Relaxed surfaces of Cd2Sn2As3P (C2)

Miller indices refer to the conventional cell with roughly a = 13.5 Å, b = 6.2 Å, c = 6.1 Å, beta = 116.8°. A slab's termination, or an adsorbate's site, needn't be the most stable one. Unless it was free, the lattice is the bulk crystal's, which may come from another functional.

A (100) slab (18 As, 12 Cd, 6 P and 12 Sn atoms), relaxed in r2SCAN+rVV10:
48
Lattice="6.0775 0 0 0 12.0818 0 0 0 32.1873" pbc="T T F"
As 5.081 9.788 7.097
As 0.87 11.424 7.109
Sn 2.976 10.591 8.604
Cd 0.374 1.124 8.934
Sn 3.717 3.728 8.871
Cd 5.767 8.079 8.933
As 4.368 6.061 9.938
P 1.572 3.035 10.135
As 4.354 0.109 10.204
P 1.655 9.071 10.196
Cd 6.017 4.557 11.451
Cd 6.042 10.546 11.507
Sn 2.955 7.501 11.644
Sn 2.876 1.564 11.756
As 4.5 3.082 13.117
As 1.407 6.006 13.115
As 4.5 9.043 13.085
As 1.382 12.069 13.17
Sn 5.952 1.52 14.634
Sn 5.994 7.553 14.617
Cd 3.034 10.616 14.629
Cd 3.011 4.607 14.675
P 4.535 0.008 16.092
As 1.41 3.048 16.094
P 4.535 6.088 16.096
As 1.439 9.089 16.094
Cd 3.011 1.489 17.512
Sn 5.952 4.576 17.553
Cd 3.034 7.562 17.558
Sn 5.994 10.625 17.571
As 1.382 6.109 19.018
As 1.407 0.09 19.072
As 4.5 3.014 19.07
As 4.5 9.135 19.102
Sn 2.876 4.532 20.431
Sn 2.955 10.677 20.543
Cd 6.017 1.539 20.736
Cd 6.042 7.632 20.68
As 4.354 5.987 21.984
P 1.655 9.107 21.991
P 1.572 3.061 22.053
As 4.368 0.035 22.249
Sn 3.717 2.368 23.316
Cd 0.374 4.972 23.254
Cd 5.767 10.099 23.254
Sn 2.976 7.587 23.584
As 0.87 6.754 25.078
As 5.081 8.39 25.09

A (100) slab (18 As, 12 Cd, 6 P and 12 Sn atoms), relaxed in r2SCAN+rVV10 with the first 24 atoms held:
48
Lattice="8.5691 0 0 0.0518 8.5689 0 0 0 30.6923" pbc="T T F"
Sn 1.021 3.178 11.636
Cd 5.411 3.169 11.588
Cd 1.152 7.453 11.588
Sn 5.332 7.462 11.636
As 1.018 1.038 13.123
As 5.309 1.031 13.131
As 1.051 5.315 13.131
As 5.328 5.322 13.123
Sn 7.449 1.022 14.618
Sn 3.19 5.306 14.618
Cd 3.156 1.127 14.666
Cd 7.467 5.411 14.666
P 3.229 3.249 16.094
As 7.444 3.179 16.094
As 3.185 7.463 16.094
P 7.54 7.533 16.094
Cd 1.107 3.188 17.522
Cd 5.418 7.473 17.522
Sn 5.287 3.197 17.569
Sn 1.028 7.482 17.569
As 1.005 1.051 19.064
As 5.283 1.058 19.056
As 1.024 5.342 19.056
As 5.316 5.335 19.064
As 1.065 0.101 7.02
As 1.005 6.205 7.011
As 5.432 2.009 7.645
As 5.216 4.281 7.63
Sn 3.02 0.982 8.62
Sn 7.62 5.275 8.621
Cd 7.816 1.048 8.707
Cd 2.859 5.41 8.706
As 7.434 7.411 10.144
P 3.322 7.518 10.136
As 3.131 3.157 10.152
P 7.592 3.203 10.151
Sn 3.153 1.034 20.534
Cd 7.412 1.114 20.605
Sn 7.438 5.277 20.577
Cd 3.173 5.393 20.621
P 3.404 7.543 22.035
As 3.078 3.166 22.108
As 7.178 7.431 22.06
P 7.353 3.278 22.177
Cd 1.037 7.701 22.699
Sn 0.83 2.17 23.072
Cd 5.295 1.918 23.182
Sn 5.205 7.731 23.941

A (001) slab (18 As, 12 Cd, 6 P and 12 Sn atoms), relaxed in r2SCAN+rVV10:
48
Lattice="6.0775 0 0 0 13.2907 0 0 0 30.5607" pbc="T T F"
As 5.074 12.793 7.433
As 0.828 11.282 8.181
Cd 5.742 1.864 8.383
Cd 2.847 6.591 8.433
As 4.5 4.259 8.474
Sn 2.983 12.713 9.178
Sn 0.233 6.054 9.259
P 4.652 7.928 9.78
P 1.715 1.532 9.866
Sn 5.871 10.149 10.395
Sn 3.119 3.492 10.638
As 4.332 12.024 11.313
As 1.498 5.351 11.442
Cd 0.053 0.684 11.701
Cd 3.125 7.409 11.819
As 1.4 9.379 12.392
As 4.587 2.671 12.632
Cd 2.924 11.307 13.407
Cd 6.07 4.678 13.477
As 1.408 0.101 13.915
As 4.491 6.718 13.984
Sn 6.042 8.734 14.517
Sn 2.96 2.076 14.609
P 4.638 10.724 15.207
P 1.599 4.083 15.354
Sn 3.003 6.074 16.044
Sn 5.999 12.732 15.951
As 4.447 1.416 16.646
As 1.452 8.089 16.577
Cd 3.032 10.13 17.083
Cd 5.963 3.501 17.154
As 1.548 12.136 17.929
As 4.439 5.428 18.169
Cd 0.086 7.398 18.742
Cd 3.091 0.833 18.859
As 4.537 9.456 19.119
As 1.294 2.784 19.247
Sn 0.08 11.315 19.923
Sn 2.832 4.658 20.166
P 4.753 13.275 20.695
P 1.613 6.88 20.78
Sn 3.272 8.754 21.302
Sn 6.022 2.095 21.383
Cd 5.886 8.216 22.128
As 1.461 10.548 22.087
Cd 2.703 12.944 22.178
As 3.867 3.525 22.38
As 2.035 2.014 23.128

A (110) slab (9 As, 6 Cd, 3 P and 6 Sn atoms), relaxed in r2SCAN+rVV10 with the first 10 atoms held:
24
Lattice="6.0409 0 0 -2.9929 6.6661 0 0 0 29.8438" pbc="T T F"
As 0 2.043 11.835
Cd -1.567 4.039 12.599
As 0.019 6.07 13.199
Cd 1.567 1.497 13.901
P 3.02 3.473 14.628
Sn 1.534 5.435 15.222
As -0.019 0.796 15.9
Sn 4.507 2.809 16.567
As 0 4.813 17.244
Cd 1.426 0.143 18.009
As 0.476 3.343 7.405
Cd 4.662 1.766 7.944
Cd -1.084 5.01 8.699
P 2.937 0.637 9.242
Sn 1.454 2.674 9.767
As 3.023 4.672 10.426
Sn 4.518 0.03 11.195
As 3.072 2.165 18.566
Cd 1.492 4.111 19.367
P 2.876 6.166 19.968
Sn 4.642 1.621 20.633
Sn -1.1 5.7 21.336
As 0.63 3.056 21.638
As 2.449 1.444 22.272

A (11-1) slab (9 As, 6 Cd, 3 P and 6 Sn atoms), relaxed in r2SCAN+rVV10 with the first 8 atoms held:
24
Lattice="7.3072 0 0 -2.3055 6.9579 0 0 0 25.1709" pbc="T T F"
Sn 1.811 0.022 11.474
As 4.268 0.891 11.489
As -0.528 4.371 11.496
Cd 4.278 3.535 11.579
As 0.61 0.891 13.627
Sn 0.672 3.504 13.64
Cd 3.15 6.87 13.631
P 3.07 4.313 13.696
As -0.412 4.253 6.788
As 4.459 0.823 7.088
Sn 4.737 3.342 7.69
Cd -0.208 6.683 7.727
Cd 0.516 3.447 9.182
Sn 5.504 0.007 9.339
P 0.586 0.867 9.426
As 3.039 4.346 9.358
As 4.164 0.85 15.792
Sn 4.283 3.469 15.771
As -0.571 4.375 15.762
Cd 1.622 0.064 15.979
Cd 0.942 3.119 17.5
Sn 3.551 6.82 17.471
As 3.293 4.284 18.052
P 0.657 0.738 18.285

A (201) slab (24 As, 16 Cd, 8 P and 16 Sn atoms), relaxed in r2SCAN+rVV10:
64
Lattice="6.0775 0 0 0 21.616 0 0 0 27.6451" pbc="T T F"
P 2.249 3.134 7.686
As 4.304 9.145 7.793
As 1.464 20.313 7.96
Sn 5.275 11.641 8.202
As 3.866 4.665 8.417
As 1.207 16.029 8.432
Sn 2.793 0.864 8.511
Cd 2.713 18.136 8.913
Cd 6.069 7.805 8.959
Cd 6.076 3.295 9.083
As 1.557 11.627 9.344
Cd 2.639 14.131 9.439
As 4.841 1.067 10.011
Sn 2.997 9.526 10.044
Sn 0.058 20.443 10.176
P 4.659 18.429 10.526
P 1.679 7.445 10.688
Sn 0.049 16.365 10.724
Sn 3.05 5.252 10.864
As 4.589 14.264 11.197
As 1.365 3.362 11.428
Cd 0.123 12.185 11.563
Cd 3.088 1.419 12.032
As 4.576 10.103 12.045
As 1.562 20.877 12.284
Cd 6.069 7.982 12.582
Cd 3.182 18.791 12.597
As 1.531 16.744 12.877
As 4.51 5.895 12.96
Sn 3.065 14.681 13.302
Sn 6.058 3.874 13.55
P 1.597 12.608 13.612
P 4.635 1.83 14.034
Sn 3.019 10.564 14.095
Sn 0.026 21.373 14.344
As 1.471 8.543 14.685
As 4.569 19.31 14.768
Cd 0.143 17.263 15.048
Cd 3.03 6.456 15.063
As 4.601 15.178 15.361
As 1.537 4.335 15.6
Cd 0.05 13.02 15.613
Cd 3.162 2.254 16.083
As 4.404 11.077 16.217
As 1.55 0.174 16.448
Sn 0.011 9.187 16.781
Sn 3.088 19.69 16.921
P 4.718 6.993 16.957
P 1.62 17.625 17.119
Sn 3.097 15.611 17.469
Sn 6.035 4.913 17.601
As 1.802 13.371 17.634
Cd 5.677 0.308 18.206
As 4.596 2.812 18.302
Cd 3.038 11.144 18.562
Cd 3.031 6.633 18.686
Cd 5.752 17.919 18.732
Sn 5.832 13.574 19.134
As 0.827 9.773 19.228
As 4.246 20.025 19.213
Sn 2.236 2.797 19.443
As 4.503 15.741 19.685
As 1.265 5.293 19.852
P 5.288 11.304 19.959

A (310) slab (24 As, 16 Cd, 8 P and 16 Sn atoms), relaxed in r2SCAN+rVV10 with the first 22 atoms held:
64
Lattice="6.0409 0 0 0.0552 21.7541 0 0 0 27.6408" pbc="T T F"
Cd 1.567 4.31 11.738
Cd 4.615 15.187 11.738
As 3.012 2.145 12.169
As 6.06 13.022 12.169
Cd 1.426 0.084 12.659
Cd 4.474 10.961 12.659
As 6.041 8.85 12.989
As 3.048 19.727 12.989
Sn 4.507 6.774 13.398
Sn 1.514 17.651 13.398
As 6.022 4.696 13.82
As 3.029 15.573 13.82
Sn 4.527 2.6 14.24
Sn 1.534 13.477 14.24
P 6.013 0.603 14.7
P 3.02 11.48 14.7
Cd 1.567 9.404 15.053
Cd 4.615 20.281 15.053
As 3.012 7.239 15.484
As 6.06 18.116 15.484
Cd 1.426 5.178 15.975
Cd 4.474 16.055 15.975
As 2.277 6.09 7.517
P 3.058 1.562 7.979
P 0.293 12.393 7.953
Sn 1.759 3.684 8.344
As 0.548 7.583 8.442
Sn 5.371 14.763 8.363
As 3.391 18.868 8.515
Cd 2.036 21.105 8.81
Cd 4.684 10.888 8.901
Cd 4.45 6.168 9.169
As 3.044 14.715 9.565
Cd 1.794 17.144 9.589
As 5.755 3.903 9.84
Sn 4.486 1.66 10.069
Sn 1.596 12.588 10.114
As 6.063 21.352 10.494
As 2.909 10.367 10.616
Sn 4.496 19.267 10.828
Sn 1.419 8.156 10.858
P 3.093 6.356 11.378
P 6.043 17.292 11.382
As 2.973 3.038 16.316
As 0.067 13.977 16.296
Sn 1.382 0.979 16.813
Sn 4.401 12.088 16.778
As 5.904 9.895 17.02
As 3 20.642 17.139
Sn 4.588 7.672 17.543
Sn 1.507 18.555 17.584
P 2.752 16.392 17.88
Cd 4.873 3.25 18.123
P 6.007 5.629 18.09
Cd 1.481 14.191 18.54
Cd 1.625 9.526 18.8
Cd 4.963 20.973 18.844
As 0.312 1.388 19.137
As 3.536 12.65 19.209
Sn 2.189 5.508 19.287
Sn 4.73 16.548 19.341
As 3.283 7.923 19.81
As 0.065 18.725 19.781
As 5.27 14.148 20.136

A (30-1) slab (15 As, 10 Cd, 5 P and 10 Sn atoms), relaxed in r2SCAN+rVV10:
40
Lattice="6.0775 0 0 0 16.9741 0 0 0 22.8609" pbc="T T F"
As 4.569 4.503 6.772
P 4.708 0.122 6.973
As 4.42 8.588 6.987
As 4.596 12.74 7.089
Cd 3.451 2.239 7.532
Cd 3.372 15.066 7.581
Sn 3.259 6.392 7.752
Sn 3.219 10.696 7.832
Sn 5.857 0.14 9.159
As 1.332 2.258 9.153
Cd 5.801 4.386 9.174
Cd 5.919 8.433 9.256
Sn 5.934 12.875 9.346
As 1.353 14.995 9.261
P 1.391 6.402 9.411
As 1.278 10.666 9.47
Sn 2.794 2.222 11.318
Cd 2.993 14.918 11.331
As 4.431 0.161 11.399
As 4.367 4.319 11.43
P 4.476 12.806 11.43
Sn 2.794 6.417 11.543
As 4.431 8.478 11.462
Cd 2.993 10.695 11.53
As 1.278 14.947 13.391
P 1.391 2.237 13.45
Sn 5.934 12.738 13.515
Cd 5.919 0.206 13.605
As 1.353 10.618 13.6
Cd 5.801 4.253 13.687
As 1.332 6.38 13.707
Sn 5.857 8.499 13.702
Sn 3.219 14.917 15.029
Sn 3.259 2.247 15.109
Cd 3.451 6.4 15.329
Cd 3.372 10.547 15.28
As 4.596 12.873 15.772
As 4.42 0.051 15.874
P 4.708 8.517 15.887
As 4.569 4.136 16.089

A (101) slab (15 As, 10 Cd, 5 P and 10 Sn atoms), relaxed in r2SCAN+rVV10:
40
Lattice="6.0775 0 0 0 16.8954 0 0 0 23.0343" pbc="T T F"
As 4.3 4.38 6.929
As 4.377 16.828 6.873
As 4.43 8.652 7.148
P 4.617 12.784 7.135
Cd 5.568 2.186 7.574
Cd 5.759 6.382 7.72
Sn 5.719 14.938 7.805
Sn 5.748 10.73 7.912
As 1.596 2.202 9.22
Sn 3.115 4.353 9.21
Cd 3.316 0.163 9.35
Cd 3.162 12.853 9.317
P 1.628 6.428 9.35
Sn 3.055 8.496 9.381
As 1.637 10.702 9.528
As 1.597 14.969 9.491
Sn 0.107 2.228 11.374
As 4.56 4.293 11.442
Cd 0.042 6.418 11.357
P 4.718 0.153 11.517
As 4.58 8.6 11.517
As 4.56 12.907 11.592
Cd 0.042 10.782 11.677
Sn 0.107 14.972 11.66
As 1.597 2.231 13.543
As 1.637 6.499 13.506
Cd 3.316 0.142 13.684
Cd 3.162 4.347 13.717
Sn 3.055 8.705 13.653
P 1.628 10.773 13.684
Sn 3.115 12.848 13.825
As 1.596 14.998 13.814
Sn 5.748 6.47 15.123
Sn 5.719 2.262 15.229
Cd 5.759 10.819 15.315
Cd 5.568 15.015 15.46
P 4.617 4.417 15.899
As 4.43 8.549 15.886
As 4.3 12.821 16.105
As 4.377 0.372 16.161

A (20-1) slab (18 As, 12 Cd, 6 P and 12 Sn atoms), relaxed in r2SCAN+rVV10:
48
Lattice="6.0775 0 0 0 13.3408 0 0 0 30.5" pbc="T T F"
P 0.865 12.478 7.519
As 5.184 0.585 8.165
Cd 3.132 5.48 8.303
Cd 0.297 10.143 8.327
As 1.441 7.711 8.501
Sn 5.712 5.905 9.245
Sn 2.93 12.576 9.152
As 1.364 3.965 9.718
As 4.266 10.409 9.868
Sn 0.051 1.728 10.433
Sn 2.817 8.409 10.681
As 1.635 13.223 11.327
As 4.457 6.552 11.448
Cd 2.927 4.422 11.848
Cd 6.017 11.196 11.778
P 4.623 2.537 12.379
P 1.426 9.244 12.613
Cd 3.168 0.649 13.3
Cd 6.07 7.283 13.369
As 1.475 5.179 13.945
As 4.544 11.827 13.892
Sn 5.97 3.184 14.462
Sn 2.963 9.86 14.544
As 1.369 1.149 15.171
As 4.408 7.821 15.329
Sn 2.932 5.786 16.038
Sn 6.002 12.45 15.956
As 4.513 3.79 16.555
As 1.506 10.483 16.608
Cd 3.032 1.687 17.131
Cd 0.129 8.321 17.2
P 4.465 13.066 17.887
P 1.584 6.433 18.121
Cd 5.966 4.548 18.652
Cd 2.978 11.115 18.722
As 1.419 2.418 19.052
As 4.674 9.087 19.173
Sn 5.855 0.561 19.819
Sn 3.09 7.242 20.067
As 1.227 11.901 20.632
As 4.403 5.004 20.782
Sn 2.674 3.064 21.255
Sn 5.969 9.735 21.348
As 4.479 1.259 21.999
Cd 0.093 3.489 22.197
Cd 3.336 12.168 22.173
As 2.145 8.384 22.335
P 3.903 9.832 22.981

A (210) slab (15 As, 10 Cd, 5 P and 10 Sn atoms), relaxed in r2SCAN+rVV10 with the first 8 atoms held:
40
Lattice="6.0409 0 0 0.0552 16.987 0 0 0 22.964" pbc="T T F"
As 0.019 3.11 11.45
Cd 4.615 5.317 11.449
Sn 4.582 9.471 11.447
As 6.077 11.609 11.444
Sn 4.562 13.729 11.436
As 0.055 15.845 11.44
Cd 4.474 0.993 11.528
P 0.028 7.422 11.509
As 0.23 11.492 6.816
As 0.12 7.273 6.94
As 0.404 15.734 6.93
P 0.182 3.161 7.182
Cd 5.075 0.878 7.615
Sn 5.014 9.497 7.657
Cd 5.004 13.663 7.669
Sn 4.921 5.183 7.789
Cd 1.494 11.703 9.189
Sn 1.546 15.766 9.229
As 3.05 0.903 9.313
Sn 1.539 3.005 9.309
Cd 1.416 7.405 9.34
As 3.042 9.494 9.324
As 2.939 5.229 9.387
P 3.075 13.734 9.365
P 2.917 1.045 13.57
Sn 1.541 3.193 13.587
As 3.031 5.316 13.566
As 3.063 9.518 13.597
As 3.034 13.743 13.574
Sn 1.466 7.434 13.656
Cd 1.415 11.598 13.733
Cd 1.525 15.91 13.657
Sn 4.836 1.026 15.116
Sn 5.018 13.692 15.219
Cd 4.996 5.408 15.302
Cd 5.083 9.618 15.327
As 0.178 3.077 15.834
As 0.378 7.465 15.984
P 0.201 11.788 16.028
As 0.077 15.928 15.982

A (40-1) slab (12 As, 8 Cd, 4 P and 8 Sn atoms), relaxed in r2SCAN+rVV10 with the first 12 atoms held:
32
Lattice="6.0775 0 0 -3.0388 10.8542 0 0 0 27.1543" pbc="T T F"
Sn -0.074 7.886 11.286
As 1.454 9.956 11.721
Cd 3.033 1.269 12.139
P 4.581 3.266 12.54
Cd 3.033 5.264 12.942
As -1.585 7.431 13.36
Sn 2.965 9.501 13.794
As 1.443 0.737 14.191
Sn -0.074 2.828 14.588
As 1.454 4.898 15.023
Cd -0.006 7.065 15.441
P 1.542 9.062 15.842
As 1.505 10.781 7.323
Sn 0.715 8.318 7.755
As 4.708 4.001 8.188
Sn 3.303 1.844 8.484
Cd 3.363 6.071 9.072
P -1.434 8.294 9.165
Cd 2.975 10.215 9.556
As 1.352 1.559 10.096
Sn -0.088 3.73 10.484
As 1.459 5.797 10.846
Cd 2.829 0.01 16.384
As 4.366 2.28 16.596
Sn 2.939 4.461 17.153
As -1.669 6.553 17.459
Sn 2.942 8.714 17.962
Cd 0.1 2.854 18.297
As -1.075 10.248 18.773
Cd 0.457 6.345 19.066
P 1.802 4.193 19.375
As 0.82 8.88 19.655

A (20-1) slab (18 As, 12 Cd, 6 P and 12 Sn atoms), relaxed in r2SCAN+rVV10 with the first 24 atoms held:
48
Lattice="7.3299 0 0 -2.2908 11.0614 0 0 0 31.1402" pbc="T T F"
As 6.835 1.967 11.854
As 2.025 7.498 11.854
Cd 5.538 4.162 12.563
Cd 0.728 9.693 12.563
P 3.136 3.555 13.204
P -1.674 9.086 13.204
Cd 6.828 0.235 13.844
Cd 2.018 5.766 13.844
As -0.489 5.304 14.553
As 2.03 10.835 14.553
Sn 3.123 1.998 15.2
Sn 5.642 7.529 15.2
As 0.662 1.452 15.89
As 3.181 6.983 15.89
Sn -0.542 3.667 16.58
Sn 1.978 9.198 16.58
As 4.323 3.112 17.227
As -0.487 8.643 17.227
Cd 3.026 5.306 17.937
Cd -1.784 10.837 17.937
P 0.624 4.7 18.577
P 3.144 10.231 18.577
Cd 4.316 1.379 19.217
Cd -0.494 6.91 19.217
P 5.482 2.179 7.623
Cd 0.312 3.172 8.039
Cd 4.708 4.243 8.891
As 4.323 9.469 8.971
As 2.085 4.485 9.239
Cd -0.478 9.869 9.211
Sn 0.795 6.9 9.602
Sn 5.763 0.805 9.732
As 3.279 0.421 10.568
As 5.821 5.91 10.566
Sn 1.942 2.633 11.191
Sn 4.448 8.053 11.201
As 1.819 0.885 19.772
As 4.253 6.516 19.986
Sn 0.715 3.072 20.5
Sn 2.911 8.74 20.666
As 5.624 2.553 21.255
Sn 3.959 4.461 21.496
As 0.517 8.117 21.49
Sn -0.709 10.467 21.873
As 4.25 9.632 22.75
Cd 4.905 0.58 22.869
As 1.98 3.334 22.902
P 2.543 1.177 23.556
